Relaxed structures from a DFT study of interstitial H near the interface of amorphous ZrO2 on amorphous Al2O3

They can include metastable forms and reference structures, such as a clean host or a free molecule. Learned potentials proposed many of the starting structures, and made any amorphous part.

A periodic cell (Al104HO316Zr80, charge -1), relaxed in HSE06:
501
Lattice="11 11 0 -11 11 0 0 0 23.5601" pbc="T T T"
Al 1.436 1.682 -0.001
Zr -0.022 6.546 0.101
Al 3.231 7.16 0.068
O 0.707 15.513 0.139
O 0.719 4.502 0.184
Zr -0.011 17.534 0.229
Zr 1.081 9.476 0.445
Zr -6.309 13.226 0.446
Zr 4.627 13.246 0.445
Zr 1.104 20.492 0.376
O -3.84 7.222 0.471
O 6.926 7.176 0.53
O -8.71 11.182 0.521
O -1.373 14.053 0.532
O 3.846 16.353 0.514
O -1.387 3.016 0.616
O 3.708 5.465 0.556
O 2.278 11.149 0.6
Zr 8.099 12.737 0.824
Zr -2.865 12.774 0.784
O -0.893 8.277 1.035
Zr -2.949 8.875 1.036
Zr -6.533 9.978 1.043
Zr 4.426 9.992 1.048
Zr 7.907 8.839 1.097
O -1.153 19.111 1.099
O 1.615 7.549 1.22
O -6.655 7.703 1.443
O 4.321 7.797 1.421
O -2.444 10.924 1.408
O 8.491 10.88 1.409
O 1.343 18.624 1.477
O -3.6 4.966 1.62
O -3.594 15.963 1.593
O 0.956 2.013 1.704
O -4.708 9.743 1.725
O 0.849 12.924 1.687
O 6.221 9.794 1.802
Zr 5.355 5.821 1.858
Zr -5.659 5.706 1.972
O -6.658 12.019 1.991
O 4.304 12.067 2.003
O -5.999 14.649 1.982
O -0.81 5.855 2.117
O 4.983 14.635 2.059
O -0.835 16.705 2.127
Zr 0.01 3.849 2.213
Zr -0.022 14.78 2.204
O 0.597 20.943 2.327
O 0.722 9.81 2.406
O -4.059 12.609 2.547
O -7.812 9.801 2.606
O 6.918 12.599 2.58
O 3.276 9.866 2.704
Zr -8.947 11.597 2.77
Zr 2.066 11.591 2.792
Zr -0.353 19.148 3.014
Zr -0.337 8.008 3.069
O -2.51 8.926 3.1
O 8.447 8.976 3.137
O 1.593 15.312 3.119
O 1.586 4.353 3.163
Zr 2.932 18.867 3.242
Zr 3.003 7.919 3.258
Zr -2.712 5.345 3.416
O 3.966 6.138 3.376
O -4.361 6.682 3.398
O 6.686 6.719 3.35
Zr -3.586 10.773 3.351
Zr -2.698 16.332 3.377
O 3.888 17.086 3.392
Zr 7.409 10.778 3.454
O -1.503 3.63 3.619
Zr 5.172 13.337 3.629
Zr -5.823 13.399 3.599
O -1.527 14.546 3.597
O 1.295 7.058 3.868
O 1.196 18.114 4.011
O -7.706 12.585 4.107
O 3.283 12.573 4.145
O 9.047 11.758 4.194
O -4.052 14.924 4.21
O 6.956 14.938 4.236
O -2.003 11.653 4.268
O -1.593 17.979 4.347
O -1.599 6.949 4.396
O -4.875 9.625 4.477
O 6.066 9.586 4.489
O 0.972 11.706 4.493
O -10.028 11.771 4.465
Zr 2.687 15.905 4.645
Zr 2.687 5.027 4.66
O -6.585 14.919 4.694
O 4.436 14.876 4.744
Zr -3.522 7.959 4.884
Zr 7.492 7.957 4.865
O -0.113 20.014 4.937
O -0.054 8.931 4.966
Zr -2.667 13.481 5.04
Zr 8.35 13.517 5.038
O -7.503 8.43 5.06
O 3.485 8.401 5.134
O -4.566 12.511 5.161
O 6.48 12.465 5.16
Zr 10.384 10.859 5.522
Zr -0.599 10.791 5.554
O 1.856 3.432 5.703
O -3.459 5.998 5.73
O -2.427 9.518 5.738
O 8.47 9.696 5.652
O 1.808 14.353 5.678
O -3.455 16.989 5.674
Zr -8.67 12.418 5.96
Zr 2.323 12.366 6.005
Zr -5.146 15.763 5.967
Zr 5.863 15.757 6.02
Zr -0.009 18.149 5.967
Zr -0.118 7.178 6.147
Zr -6.215 9.463 6.14
O 1.599 5.962 6.2
Zr 4.799 9.441 6.168
O 1.663 16.889 6.166
O -0.995 1.944 6.298
O -0.769 5.197 6.342
O -6.869 11.418 6.295
O 4.146 11.411 6.32
O -0.97 12.914 6.282
O -0.744 16.209 6.299
O 4.157 5.901 6.445
O 4.201 16.922 6.468
O -4.506 8.334 6.648
O -3.263 3.495 6.713
O 6.533 8.322 6.656
O -3.225 14.503 6.685
O 1.271 10.842 6.805
O -9.72 10.879 6.756
O -6.086 14.286 7.179
O 4.916 14.28 7.233
Zr 0.762 15.127 7.238
Zr 0.777 4.152 7.27
Zr -5.252 12.425 7.432
O 1.133 19.087 7.398
O 1.119 8.098 7.503
Zr 5.752 12.424 7.479
Zr -2.461 16.299 7.505
Zr -2.472 5.263 7.562
Zr -3.188 9.701 7.598
Zr 7.832 9.705 7.578
O -1.081 10.469 7.618
O 9.925 10.474 7.568
O -3.215 11.811 7.615
O -1.618 18.338 7.639
Zr 2.89 6.889 7.718
O -1.584 7.302 7.712
O 7.784 11.825 7.694
Zr 2.905 17.894 7.687
O 1.592 2.311 7.909
O -7.224 8.745 7.934
O -5.179 10.37 7.904
O 5.842 10.365 7.923
O 1.608 13.317 7.938
O -4.528 16.319 7.936
O -4.538 5.308 7.997
O 3.805 8.722 7.99
Zr -1.444 1.623 8.278
Zr -1.439 12.611 8.255
O -0.989 3.748 8.43
O -0.953 14.73 8.414
Zr 0.742 20.876 8.419
Zr 0.729 9.875 8.504
O 1.582 16.449 8.545
O 1.645 5.405 8.589
O -6.967 12.043 8.883
O 4.019 12.016 8.901
Zr -5.832 15.245 9
Zr 5.156 15.239 9.066
O -4.794 13.435 9.19
O 6.189 13.424 9.255
O 4.165 6.063 9.398
O 4.117 17.064 9.438
O -0.028 0.711 9.527
O -2.634 9.269 9.504
O 8.427 9.294 9.482
Zr -6.68 10.079 9.512
Zr 4.357 10.07 9.539
O 0.011 11.74 9.535
O -2.359 16.592 9.539
O -2.383 5.596 9.593
O -8.795 10.459 9.737
O 3.331 3.611 9.848
O 2.215 10.427 9.808
Zr -8.734 12.787 9.763
Zr 2.29 12.793 9.801
O 3.273 14.648 9.796
Zr -1.506 18.458 9.881
Zr -1.573 7.456 10.018
O 0.099 19.695 10.005
O 5.862 8.565 10.143
O 0.066 8.69 10.08
O -2.027 13.187 10.124
O -2.009 2.216 10.17
O -5.252 8.544 10.159
O 2.329 7.346 10.325
O 2.318 18.408 10.281
O 0.886 3.592 10.474
Zr 2.171 16.33 10.484
Zr -1.323 4.092 10.621
Zr 2.234 5.273 10.584
O -5.138 11.008 10.619
O 0.875 14.725 10.637
Zr -1.356 15.07 10.604
O 5.87 10.989 10.701
Zr 4.555 7.297 11.011
O -5.303 15.069 11.028
O -0.377 6.072 11.12
Zr -6.56 7.327 11.072
Zr -5.413 12.933 11.07
O 5.694 15.075 11.091
O -0.329 17.061 11.071
Zr 7.337 9.642 11.183
Zr -3.744 9.662 11.195
Zr 5.654 12.915 11.152
O 3.714 9.127 11.4
O -7.362 9.168 11.426
Zr -0.788 0.907 11.486
Zr -0.793 11.878 11.477
O -7.286 12.52 11.47
O 3.74 12.617 11.472
Zr 1.616 8.946 11.562
O -2.467 18.891 11.588
Zr 1.549 19.952 11.552
O 1.323 1.393 11.728
O -2.662 7.879 11.657
O 1.325 12.457 11.754
O -2.754 11.332 11.932
O 8.25 11.374 11.927
O 6.272 6.609 12.148
O -2.694 15.484 12.122
O -2.677 4.615 12.176
O 3.547 5.952 12.165
O -4.928 6.617 12.234
O -0.779 13.763 12.25
Al -4.409 15.882 12.24
O 3.247 16.932 12.195
O -0.704 2.844 12.28
Al 1.03 3.132 12.261
Al -4.413 4.924 12.295
O 0 10.131 12.279
O -0.045 21.113 12.26
Al 0.924 14.193 12.37
O 1.341 4.848 12.622
Al 0.14 6.124 12.818
Al -0.208 17.282 12.842
Al -8.251 12.128 12.922
Al 2.765 12.233 12.928
O -4.569 13.069 12.903
O 1.311 7.449 12.99
O 6.496 13.109 12.97
O 1.131 18.472 12.989
Al -3.381 18.376 13.1
Al -3.71 7.534 13.205
O 7.034 9.121 13.156
O -4.275 9.238 13.15
O 0.73 15.809 13.21
O -8.901 10.42 13.404
O 2.146 10.474 13.388
Al -2.914 12.327 13.514
Al 8.124 12.317 13.537
O 2.247 2.776 13.559
O 2.239 13.908 13.557
Al 2.903 6.529 13.746
O -1.856 17.325 13.682
O -1.172 11.776 13.819
O 9.867 11.751 13.797
Al 2.72 17.565 13.802
O -6.803 11.62 13.916
O 4.262 11.652 13.851
O -4.276 4.721 14.049
Al 0.336 10.705 14.032
O -4.337 15.662 13.999
Al -2.454 4.507 14.068
O -0.92 5.55 14.059
H -2.399 7.187 14.085
O 3.607 8.179 14.134
Al -2.558 15.57 14.12
Al 0.319 21.629 14.059
O -7.518 8.174 14.175
O -2.312 2.786 14.446
Al 3.597 10.007 14.426
Al -5.405 12.531 14.398
Al 5.646 12.522 14.442
O -2.36 13.832 14.418
Al -7.477 9.991 14.502
O 4.444 5.88 14.68
O 7.054 11.441 14.72
O -4.004 11.482 14.727
O 4.364 16.845 14.694
Al 6.877 9.671 14.839
Al 1.74 3.872 14.902
O 6.807 7.347 14.893
Al -4.28 9.713 14.884
Al 1.535 15.082 14.864
O -4.472 7.491 14.997
O 0.866 1.1 15.107
Al -0.722 2.073 15.064
O 2.005 5.684 15.126
O 0.852 12.214 15.064
Al -0.787 13.136 15.065
Al 4.947 7.561 15.193
Al -6.236 7.534 15.257
Al -5.521 15.638 15.287
Al 5.485 15.658 15.298
O 1.938 16.833 15.278
O 0.04 3.67 15.373
O 5.2 9.503 15.426
O -0.208 9.706 15.366
O -0.214 20.599 15.395
O -5.937 9.541 15.524
O -5.726 13.862 15.518
O 5.265 13.866 15.523
O -0.181 14.847 15.477
O -2.846 9.255 15.798
O -2.514 5.208 15.931
Al -0.649 5.402 15.923
Al -2.846 7.386 15.949
O 8.226 9.162 15.86
O 3.025 10.756 15.943
O -8.066 10.667 16.032
O -2.579 16.21 15.972
Al -2.798 18.3 16.102
O 2.56 3.034 16.2
O -1.056 7.217 16.246
Al 2.178 12.316 16.223
O 2.378 14.167 16.183
Al -8.851 12.22 16.291
O -1.029 18.072 16.418
Al -1.719 10.45 16.497
O -1.41 12.246 16.468
O 9.622 12.184 16.469
Al 0.038 8.518 16.634
Al 9.314 10.401 16.566
Al -0.752 16.192 16.628
Al 0.046 19.45 16.713
O 4.346 7.382 16.844
Al 2.196 6.208 16.887
O -6.792 7.345 16.923
Al 2.29 17.257 17.027
O -5.164 15.882 17.061
O 5.912 15.877 17.054
O 0.588 5.507 17.242
Al -6.716 10.306 17.223
Al 4.332 10.309 17.152
O 1.603 7.897 17.265
O 5.25 11.769 17.306
Al -5.533 13.441 17.295
Al 5.523 13.439 17.289
O -5.815 11.78 17.363
O 1.596 18.913 17.396
Al -3.216 4.611 17.493
O 7.266 13.82 17.509
O -3.783 13.859 17.544
Al -3.378 15.669 17.516
O -3.65 7.186 17.609
O 0.722 16.497 17.568
Al 8.529 12.643 17.744
Al -2.52 12.668 17.736
O -3.662 18.132 17.682
O -0.669 9.747 17.771
O -3.015 10.997 17.797
O 8.01 10.96 17.818
O -0.643 20.706 17.84
O 2.44 12.513 17.936
Al 2.513 3.308 17.985
O 3.115 5.16 17.985
Al -5.39 7.622 17.968
Al 5.607 7.64 18.013
O -8.641 12.484 17.993
Al 2.536 14.359 17.973
O -1.429 15.375 18.119
O 3.195 16.144 18.096
O -1.463 4.217 18.167
O -5.478 9.355 18.211
O 5.529 9.373 18.184
O 2.956 10.044 18.382
O -8.058 10.083 18.501
Al 4.817 4.986 18.589
O 4.408 14.137 18.561
O -6.655 14.163 18.57
Al 4.935 15.953 18.607
Al 2.097 8.621 18.824
Al 0.03 5.061 18.897
Al -4.091 10.202 18.895
Al 6.892 10.21 18.907
Al 2.084 19.663 18.927
O 1.089 3.583 19.029
O 1.149 14.522 19.149
O -3.412 5.077 19.243
Al 0.144 16.024 19.237
O -1.901 1.937 19.349
O -5.667 6.574 19.329
O 5.245 6.571 19.345
O -1.885 13.049 19.306
O -3.407 16.102 19.259
Al -3.014 6.902 19.37
Al -0.338 10.359 19.398
Al 2.644 11.48 19.44
O -1.271 6.69 19.504
Al -8.462 11.536 19.535
Al -3.027 17.921 19.477
Al -0.371 21.384 19.473
O -3.292 8.82 19.661
O 7.578 8.784 19.706
O -1.302 17.844 19.701
Al -2.189 3.748 19.788
O 0.606 8.916 19.762
O 0.83 11.599 19.767
O -10.278 11.688 19.834
Al -2.209 14.823 19.769
O 0.631 19.986 19.9
O 1.086 6.163 20.006
O 2.967 7.908 20.155
O 1.085 17.213 20.239
O 2.999 18.914 20.217
O -4.33 11.408 20.258
O 6.62 11.381 20.277
Al 0.792 2.457 20.412
Al 0.966 13.284 20.401
O -5.723 15.418 20.428
O 5.289 15.42 20.437
Al -0.051 7.442 20.478
O -1.587 10.773 20.543
O 2.722 12.99 20.455
O -8.395 13.084 20.47
O 9.325 10.672 20.596
Al -7.102 14.215 20.596
Al 3.93 14.219 20.59
Al -0.037 18.532 20.647
Al 8.191 12.215 20.718
Al -2.768 12.267 20.688
O -0.704 3.908 20.814
O 3.677 10.619 20.76
O -7.335 10.68 20.834
O -0.771 15.197 20.752
Al 2.599 6.292 20.955
O -3.225 14.016 21.01
O 7.744 13.969 21.004
Al 2.661 17.302 21.049
Al -5.24 6.05 21.111
O -3.709 6.946 21.12
Al 5.63 6.057 21.172
O -3.811 17.914 21.188
O 2.935 4.545 21.351
Al 7.136 8.649 21.408
Al -3.76 8.673 21.357
Al -7.07 8.92 21.367
Al 3.879 8.86 21.38
Al -5.755 11.282 21.434
O 2.934 15.525 21.382
Al 5.2 11.262 21.45
O -5.358 9.357 21.602
O -5.996 13.209 21.589
O 5.002 13.224 21.624
O 5.571 9.349 21.702
Al -4.675 14.445 21.798
Al 6.338 14.432 21.838
O -6.624 6.924 21.895
O 4.251 6.959 21.92
O 0.434 13.387 22.118
O 0.481 2.333 22.232
O -0.137 7.895 22.178
Al 9.382 10.527 22.347
Al -1.509 10.607 22.287
O 0.016 18.976 22.36
O -4.591 5.05 22.537
O -2.534 12.017 22.464
O 8.399 11.975 22.496
Al -0.663 3.74 22.646
O 1.883 6.359 22.62
O 8.238 9.226 22.641
O -2.664 9.309 22.584
Al -0.676 14.843 22.57
O -4.696 16.03 22.584
O 2.019 17.397 22.776
O -1.613 5.377 22.959
O 3.042 8.938 23.041
O -1.645 16.462 22.968
Al 2.48 4.593 23.125
O -7.833 8.892 23.073
O 0.02 10.883 23.055
O -0.088 21.723 23.077
O -5.886 11.319 23.223
O 5.05 11.352 23.234
Al 2.482 15.55 23.152
Al -3.271 5.638 23.535
Al 1.267 12.551 23.518
O -4.411 13.673 23.461
O 6.556 13.698 23.517
O -8.149 13.848 23.463
O 2.746 13.777 23.477
Al -3.324 16.674 23.509
Al 3.535 18.077 23.519
